Relaxed structures: amorphous Al50Ba50 oxide

A learned potential made each cell by melting and quenching, and DFT then relaxed it at 0 K.

A cell of the glass, with its volume free (Al22Ba22O55), relaxed in r2SCAN+rVV10:
99
Lattice="11.6734 0 0 0 11.6734 0 0 0 11.6734" pbc="T T T"
O 8.042 8.515 0.093
Ba 1.748 6.243 0.24
Ba 10.563 9.179 0.494
O 0.222 0.066 0.702
Ba 9.094 2.228 0.685
Al 6.421 8.762 0.748
Ba 2.1 2.111 0.817
Ba 3.186 10.135 0.939
O 10.722 6.214 1.111
O 8.917 11.319 1.411
O 6.041 7.447 1.82
O 6.384 10.239 1.766
O 2.159 4.515 2.037
Ba 5.71 1.34 2.305
O 3.128 8.001 2.266
Ba 8.555 6.576 2.456
O 3.468 0.537 2.56
O 7.062 4.164 2.607
Al 7.932 10.49 2.563
O 11.43 9.005 2.799
Ba 10.949 0.261 3.006
O 4.539 5.739 2.991
Al 4.662 7.508 2.958
O 9.592 2.619 3.152
O 1.126 1.995 3.304
Ba 11.637 4.281 3.334
O 8.675 9.07 3.346
Al 3.178 4.659 3.425
Al 5.702 4.596 3.668
O 4.397 3.39 3.774
Al 8.187 3.41 3.785
Al 2.368 0.886 3.865
O 7.656 11.435 4.009
Al 10.288 8.962 4.102
Ba 1.586 8.009 4.254
O 1.606 10.982 4.267
O 7.08 2.361 4.647
O 4.838 8.248 4.569
O 2.298 5.4 4.793
O 8.857 4.616 4.851
O 10.367 7.408 4.91
O 6.216 5.192 5.187
O 10.668 10.288 5.225
Al 7.386 0.811 5.325
O 3.025 1.26 5.472
Ba 7.085 9.175 5.496
Al 0.621 10.83 5.715
Ba 3.847 10.276 5.923
O 1.027 3.371 6.1
Al 7.759 5.233 6.137
O 5.996 0.106 6.217
Ba 10.242 2.759 6.327
Al 1.837 4.884 6.433
O 7.898 7.01 6.393
Ba 5.081 2.83 6.469
Al 9.718 7.097 6.513
O 0.451 0.688 6.604
Al 1.789 1.865 6.566
O 1.483 9.69 6.691
O 8.296 0.958 6.866
O 9.727 5.451 7.218
Ba 4.984 6.572 7.161
O 0.755 5.923 7.332
O 7.11 4.369 7.516
O 3.257 4.676 7.485
Al 6.907 0.114 7.748
O 10.104 8.205 7.787
Ba 10.083 10.733 7.944
O 2.738 2.097 8.045
Al 11.083 5.337 8.324
O 4.167 8.965 8.25
O 7.514 10.268 8.294
O 10.983 3.598 8.671
Ba 1.08 8.185 8.659
O 6.155 1.16 8.922
Al 3.077 3.617 8.928
Ba 8.224 3.115 9.218
Ba 2.582 11.435 9.172
Ba 8.128 7.353 9.372
O 5.458 6.832 9.727
O 4.596 3.422 9.795
O 10.951 6.14 9.908
Al 4.453 8.305 9.901
O 0.167 10.4 9.9
Al 0.324 3.192 10.039
O 0.791 1.522 10.141
O 1.838 4.111 10.061
O 9.711 0.655 10.267
Al 5.254 1.871 10.325
O 2.827 8.191 10.627
Al 11.387 0.247 10.704
Ba 7.353 11.124 10.852
O 4.086 0.791 11.046
O 8.524 5.039 11.136
O 5.335 9.262 11.127
Al 10.27 5.309 11.347
O 6.579 2.243 11.457
O 11.098 3.713 11.486
Ba 5.901 5.081 11.601

A cell of the glass, with its volume free (Al22Ba22O55), relaxed in r2SCAN+rVV10:
99
Lattice="11.9752 0 0 0 11.9752 0 0 0 11.9752" pbc="T T T"
Al 1.329 0.848 0.133
Al 5.459 7.573 0.128
Ba 2.312 7.111 0.263
O 7.11 7.014 0.422
Ba 11.76 9.35 0.355
O 9.134 8.896 0.521
Ba 3.933 10.819 0.846
O 0.16 11.762 0.89
O 2.637 1.358 1.139
Al 11.143 1.16 1.225
O 9.414 1.253 1.345
Ba 11.572 4.577 1.357
Ba 5.916 4.697 1.368
Al 8.287 7.708 1.517
O 2.089 9.391 1.571
O 4.945 7.622 1.899
Ba 7.899 11.128 1.989
O 9.286 6.387 2.095
O 1.15 6.234 2.33
O 11.453 1.917 2.804
Al 9.66 2.129 2.947
O 7.61 8.61 2.858
O 9.457 3.815 3.1
Al 5.875 8.433 3.165
Al 1.814 10.026 3.151
O 5.467 10.181 3.243
O 2.985 11.37 3.38
Al 8.786 5.371 3.497
Ba 2.238 1.752 3.586
Ba 11.383 7.685 3.579
O 0.176 10.128 3.627
O 7.069 5.126 3.714
Ba 3.198 6.267 3.692
O 4.416 3.999 3.79
O 8.647 1.08 3.888
O 2.862 9.034 4.323
Al 4.109 10.381 4.348
Al 5.869 4.317 4.746
O 5.653 7.938 4.823
O 9.585 6.069 4.909
Al 7.849 1.593 5.33
O 1.085 7.034 5.339
O 6.595 2.816 5.369
Ba 7.705 9.602 5.609
Al 2.236 8.231 5.808
O 10.319 8.794 5.802
Ba 11.464 11.088 5.852
O 4.295 10.863 6.001
O 7.287 0.116 6.15
O 1.946 0.459 6.234
O 5.691 5.36 6.205
Al 5.273 7.085 6.311
Al 9.804 7.195 6.268
O 3.52 7.237 6.481
O 8.938 2.03 6.682
Ba 8.413 4.562 6.936
Ba 0.839 5.182 6.932
O 8.216 7.491 6.928
O 1.721 9.521 6.855
Al 2.743 10.985 6.855
Ba 4.96 1.417 7.036
O 10.671 6.29 7.488
Al 8.285 0.631 7.584
O 5.793 7.886 7.859
O 9.498 11.393 7.884
Ba 1.307 1.808 8.321
O 3.524 2.867 8.544
Al 7.414 7.468 8.467
O 3.198 11.055 8.568
Ba 11.621 8.37 8.731
O 0.26 11.269 8.696
O 7.015 0.909 8.75
O 7.498 5.804 8.999
O 1.577 6.284 8.992
Ba 3.408 8.061 9.069
Ba 5.198 4.835 9.234
Al 10.583 11.611 9.26
Ba 5.977 10.507 9.37
O 11.95 3.875 9.475
Al 1.755 10.934 9.615
O 10.505 1.315 9.741
O 7.989 8.634 9.68
Al 0.678 5.37 10.219
O 1.591 9.393 10.386
O 10.211 10.317 10.397
Al 11.013 2.791 10.527
O 2.024 0.387 10.607
Ba 9.135 6.01 10.893
Ba 7.884 1.773 11.018
O 11.619 6.629 10.96
Al 8.651 9.697 10.959
Ba 3.357 2.961 11.185
O 5.863 3.27 11.327
O 9.728 3.643 11.293
O 4.934 9.008 11.252
O 4.604 6.204 11.385
O 7.522 10.979 11.422
O 1.636 4.749 11.543
O 0.045 2.144 11.929

A cell of the glass, with its volume free (Al22Ba22O55), relaxed in r2SCAN+rVV10:
99
Lattice="12.0611 0 0 0 12.0611 0 0 0 12.0611" pbc="T T T"
O 5.338 3.079 0.18
O 2.029 10.703 0.272
O 11.067 4.85 0.351
O 8.609 7.359 0.353
O 4.848 10.097 0.496
Al 3.225 9.411 0.582
O 10.709 9.353 0.588
Al 9.81 10.967 0.608
Al 6.783 3.902 0.829
Al 4.514 1.677 0.892
O 6.263 5.54 0.926
Al 6.912 7.155 0.867
O 2.682 1.53 1.002
O 6.232 0.511 1.062
O 1.814 5.045 1.211
Al 9.285 8.569 1.387
O 8.414 10.129 1.375
Al 0.138 5.257 1.648
O 10.663 11.991 1.738
Ba 9.986 2.387 1.881
O 11.901 6.916 2.122
O 7.372 2.919 2.215
O 2.952 8.938 2.253
Ba 0.513 9.89 2.435
O 6.843 7.77 2.522
Al 6.463 1.429 2.593
O 4.76 1.843 2.691
O 11.979 3.826 2.694
Ba 5.619 10.1 2.886
Ba 2.561 3.201 3.03
O 9.529 8.126 3.125
Al 10.975 7.118 3.618
Ba 9.134 11.187 3.788
O 6.967 0.452 3.906
Al 7.89 7.967 3.933
O 10.387 5.558 4.13
Ba 2.43 7.108 4.175
Al 11.296 4.079 4.332
O 10.168 2.717 4.504
Ba 7.981 4.199 4.601
O 12.023 8.141 4.578
O 7.41 9.493 4.607
O 3.317 4.764 4.993
O 7.894 6.865 5.29
O 0.579 3.981 5.402
O 2.552 2.042 5.582
Ba 4.926 1.086 5.655
O 10.646 11.249 5.751
Al 2.224 3.742 5.924
Ba 0.022 1.28 6.009
O 6.861 2.54 6.312
O 3.662 7.812 6.28
Ba 6.107 8.832 6.747
Ba 10.822 8.89 6.755
Ba 8.639 0.501 6.865
Al 8.434 6.492 6.952
Ba 4.676 5.561 7.062
O 10.146 6.231 7.123
O 7.461 5.066 7.254
O 2.491 4.124 7.606
Al 7.275 3.394 7.769
O 4.723 0.149 8.03
O 7.224 10.804 7.97
O 7.938 7.691 8.124
O 10.939 1.071 8.262
O 8.813 2.774 8.382
O 11.67 3.863 8.445
Ba 2.364 8.281 8.425
Al 10.972 5.553 8.461
Al 1.297 4.561 8.789
O 0.569 6.182 8.781
Al 10.489 2.602 8.911
Al 5.731 11.101 8.881
O 6.134 3.418 9.08
O 11.936 9.08 9.071
Ba 3.815 2.172 9.281
O 4.981 9.522 9.256
O 4.579 6.757 9.4
O 9.972 5.58 9.934
Ba 7.135 5.779 9.937
Ba 11.798 11.421 9.951
Ba 8.152 9.401 10.161
O 2.099 4.155 10.26
Al 4.784 8.206 10.412
O 1.689 0.87 10.476
O 6.5 11.449 10.453
Ba 7.826 1.594 10.64
O 10.375 2.775 10.678
Ba 11.787 7.436 11.126
O 9.479 11.571 11.093
Al 9.867 4.399 11.244
O 3.217 8.237 11.309
O 4.27 0.531 11.488
O 6.143 7.833 11.469
Al 2.543 0.228 11.824
Ba 0.767 2.858 11.782
Ba 3.746 5.496 11.759
O 8.251 3.975 11.857
Al 5.574 11.486 11.887

A cell of the glass, with its volume free (Al22Ba22O55), relaxed in r2SCAN+rVV10:
99
Lattice="11.7984 0 0 0 11.7984 0 0 0 11.7984" pbc="T T T"
O 6.748 2.743 0.005
O 8.865 9.699 0.213
O 11.521 8.898 0.465
Ba 4.138 10.635 0.469
O 8.814 7.02 0.574
O 1.763 0.349 0.727
Al 1.402 8.622 0.739
Al 2.893 1.624 1.167
Ba 11.359 1.907 1.172
O 1.81 6.927 1.236
O 8.934 3.366 1.413
Al 10.223 9.69 1.364
O 2.053 3.123 1.495
O 4.531 7.436 1.621
Al 7.257 2.878 1.697
Ba 6.717 8.596 1.674
O 10.684 11.271 1.925
O 2.28 9.283 2.153
Al 9.311 6.994 2.269
O 3.943 0.959 2.393
O 7.001 1.31 2.391
Ba 4.053 4.624 2.385
O 10.493 5.678 2.432
Al 3.011 7.687 2.392
O 6.508 4.218 2.609
Al 9.748 4.114 2.726
O 9.806 8.615 2.738
O 5.766 10.61 2.701
Al 5.538 0.513 3.055
O 7.85 6.734 3.231
Ba 1.497 11.409 3.371
O 10.766 2.961 3.585
Al 7.27 5.198 3.849
Ba 9.218 0.299 3.924
Ba 1.003 4.922 3.95
O 2.978 6.97 3.981
O 8.734 4.3 4.155
O 5.367 1.013 4.727
O 3.249 3.413 4.839
Ba 11.107 8.899 5.118
Al 9.908 3.513 5.246
Ba 7.075 8.474 5.276
O 2.025 9.564 5.348
O 11.46 11.432 5.293
Al 4.001 1.902 5.407
O 6.51 5.601 5.383
Al 2.501 7.865 5.432
O 2.688 0.697 5.726
O 8.533 10.42 5.741
O 11.432 4.157 5.838
O 9.473 1.934 6.02
O 1.146 6.938 6.053
Ba 4.094 5.154 6.488
Al 2.392 10.897 6.477
Ba 0.527 1.814 6.6
O 3.845 7.794 6.588
O 8.825 4.317 6.733
Ba 6.493 11.753 6.775
Al 7.517 5.471 6.858
O 4.788 2.406 6.96
O 8.297 7.01 7.177
O 3.99 10.595 7.172
Al 8.918 2.736 7.502
Al 4.598 9.015 7.591
O 6.328 9.23 7.586
Ba 10.151 11.136 7.559
O 10.649 8.576 7.717
Ba 11.172 5.598 7.802
O 1.333 10.993 7.894
O 6.383 4.77 8.019
Al 5.963 3.047 8.119
O 7.448 2.084 8.161
O 10.339 2.912 8.441
Al 9.111 8.035 8.372
Ba 1.521 8.332 8.532
Ba 3.566 0.687 9.045
O 1.05 1.882 9.301
O 4.535 8.644 9.276
O 8.314 9.327 9.32
O 4.978 2.875 9.505
Al 6.353 9.267 9.485
O 1.397 6.052 9.582
Al 11.192 2.342 9.826
O 9.405 7.044 9.837
O 5.96 10.898 10.12
O 10.364 0.924 10.462
Ba 2.143 3.845 10.6
Ba 0.48 11.1 10.597
O 6.735 8.001 10.811
Ba 7.459 5.232 10.905
Ba 3.903 6.949 10.95
O 11.39 3.625 11.005
Al 8.548 8.271 10.95
O 2.23 9.134 11.098
Ba 7.946 0.309 11.174
Al 5.126 2.943 11.22
O 3.951 1.693 11.562
Ba 11.335 6.117 11.577
O 4.665 4.563 11.681

A cell of the glass, with its volume free (Al22Ba22O55), relaxed in r2SCAN+rVV10:
99
Lattice="11.8602 0 0 0 11.8602 0 0 0 11.8602" pbc="T T T"
Ba 5.655 2.578 0.009
O 1.8 8.872 0.112
O 10.782 2.609 0.161
O 7.748 10.564 0.291
O 0.781 0.489 0.405
Al 3.419 9.563 0.549
Al 7.634 5.99 1.024
O 3.305 11.307 0.975
O 6.44 7.259 1.106
Ba 1.153 3.551 1.341
O 6.88 4.44 1.313
O 0.874 6.375 1.391
Ba 4.349 5.998 1.481
Ba 10.758 8.07 1.518
Ba 9.111 0.611 1.763
O 8.931 6.471 2.124
O 3.813 8.772 2.061
O 6.243 2.027 2.486
Ba 6.484 9.418 2.483
O 10.72 10.443 2.63
Ba 1.308 10.644 2.653
Al 6.991 3.589 2.868
Ba 4.14 0.98 3.325
O 2.781 3.048 3.303
O 8.601 3.061 3.319
O 11.523 3.842 3.372
O 8.226 10.724 3.7
Al 3.581 8.448 3.798
O 6.295 4.835 3.919
Al 8.903 6.8 3.877
O 4.403 6.884 3.949
O 10.021 8.193 4.085
Al 9.782 10.016 4.061
Al 9.975 3.748 4.161
Ba 0.521 6.16 4.206
O 1.879 8.453 4.188
O 7.38 7.447 4.453
Al 5.975 6.428 4.6
O 4.626 9.664 4.571
O 9.563 5.412 4.729
O 1.946 11.768 4.805
Ba 7.972 1.006 5.058
Ba 0.892 2.421 5.1
Ba 4.02 4.179 5.328
O 10.127 2.633 5.547
O 10.191 10.578 5.698
O 6.115 2.619 5.766
O 1.56 4.74 6.088
Al 4.94 10.087 6.226
O 5.671 6.097 6.301
Ba 0.594 9.377 6.252
Al 2.651 0.113 6.374
O 3.657 1.565 6.354
O 5.831 11.625 6.445
Ba 7.89 4.341 6.615
Al 5.361 1.451 6.775
Ba 8.474 8.874 6.949
O 3.402 10.519 7.07
O 5.795 8.89 7.239
O 1.396 0.701 7.446
Ba 10.413 0.781 7.468
O 8.189 1.726 7.665
Al 1.464 5.414 7.674
Al 5.661 7.157 7.676
O 1.195 7.191 7.766
O 10.302 7.838 8.313
O 5.472 1.824 8.524
O 2.887 4.928 8.604
O 11.793 5.101 8.594
O 7.044 6.497 8.607
O 0.361 10.364 8.727
Al 11.631 6.859 8.813
O 4.422 7.192 8.879
Al 1.126 0.014 9.036
Al 7.194 2.073 9.006
Ba 2.874 2.511 9.024
Ba 2.608 8.909 9.291
O 8.196 10.333 9.346
Ba 5.348 11.133 9.264
O 7.574 3.732 9.476
O 0.136 1.333 9.659
Al 3.843 5.823 9.779
Al 6.928 5.299 9.92
O 2.589 11.744 10.013
Ba 10.587 9.481 10.238
O 7.239 0.997 10.414
Ba 10.121 4.352 10.468
O 5.263 5.03 10.483
O 0.076 7.19 10.561
Ba 6.766 8.377 10.711
Al 8.261 11.446 10.72
O 9.928 0.077 11.083
O 2.838 6.338 11.116
O 4.515 9.436 11.071
O 8.069 5.942 11.152
Al 11.33 1.146 11.274
O 3.127 2.132 11.631
Al 2.461 0.51 11.704
Al 1.419 7.122 11.762

A cell of the glass, with its volume free (Al22Ba22O55), relaxed in r2SCAN+rVV10:
99
Lattice="11.913 0 0 0 11.913 0 0 0 11.913" pbc="T T T"
O 8.893 4.263 0.034
O 2.131 8.724 0.045
Ba 1.737 6.233 0.071
Al 10.914 0.11 0.503
O 6.84 1.476 0.537
Ba 8.175 6.87 0.547
O 0.387 10.914 0.582
O 9.467 11.129 0.759
O 4.414 11.652 0.867
O 4.176 2.57 1.021
O 5.357 7.603 1.021
O 11.565 4.321 1.12
Ba 7.054 10.63 1.192
Al 5.282 1.247 1.329
Al 0.367 2.772 1.416
O 11.187 1.403 1.691
Ba 2.059 0.296 2.223
Ba 8.767 2.38 2.242
O 6.275 4.975 2.24
O 9.795 7.437 2.165
Al 5.353 6.519 2.33
Ba 3.178 8.791 2.494
Ba 10.495 9.668 2.743
O 1.467 2.85 2.791
O 3.757 6.223 2.954
O 5.475 1.081 3.092
O 0.839 8.227 3.223
Ba 4.03 3.59 3.34
Ba 11.385 6.067 3.289
O 6.592 7.103 3.549
O 5.309 9.843 3.514
O 7.965 9.831 3.654
Al 7.021 5.323 3.846
Al 5.105 11.551 4.043
O 8.554 4.495 4.089
Al 6.624 8.79 4.119
O 8.73 0.705 4.212
Al 0.929 2.984 4.485
O 11.127 3.301 4.497
O 3.439 11.659 4.573
O 0.738 10.677 4.68
Al 1.021 8.908 4.819
Al 7.936 11.194 4.797
O 5.971 4.772 5.109
O 1.255 1.409 5.224
Al 9.798 4.108 5.288
O 6.289 11.61 5.336
O 1.933 4.124 5.384
O 2.618 8.711 5.516
Al 1.934 11.699 5.468
Ba 6.979 2.28 5.648
Ba 3.676 6.281 5.701
O 10.441 5.622 5.915
O 11.74 8.167 5.85
O 6.571 8.631 5.856
Ba 10.654 0.551 5.953
O 8.778 10.622 6.223
O 9.341 3.203 6.714
Al 10.577 7.202 6.673
Al 7.978 9.173 6.807
O 8.983 7.775 6.891
Ba 4.64 9.983 6.878
O 5.18 2.334 7.242
Ba 2.789 2.465 7.239
O 2.203 11.596 7.227
Ba 7.439 5.675 7.394
Ba 11.542 4.249 7.867
O 4.717 5.146 7.903
Ba 1.342 8.707 8.019
O 11.429 11.127 8.059
O 3.782 7.877 8.194
O 11.296 6.845 8.288
O 7.319 9.532 8.386
Al 5.288 3.534 8.506
Al 1.02 11.753 8.591
O 0.979 1.582 9.032
Al 4.534 6.52 9.008
O 6.87 3.821 9.174
O 6.216 7.032 9.41
O 4.133 3.064 9.712
Al 7.386 8.321 9.654
Ba 9.616 10.506 9.733
Al 10.733 7.369 9.908
O 9.025 7.696 9.895
O 1.732 10.785 9.918
O 11.016 3.464 10.243
O 11.649 8.833 10.349
Ba 8.349 2.308 10.429
Al 0.044 2.003 10.472
O 3.728 6.214 10.534
O 10.748 0.787 10.792
Ba 3.281 1.126 10.817
O 11.135 6.12 11.033
Ba 4.493 8.897 10.963
O 7.11 9.212 11.116
Al 0.966 9.803 11.234
Ba 5.45 4.406 11.534
Al 10.57 4.57 11.584
O 1.141 2.188 11.844
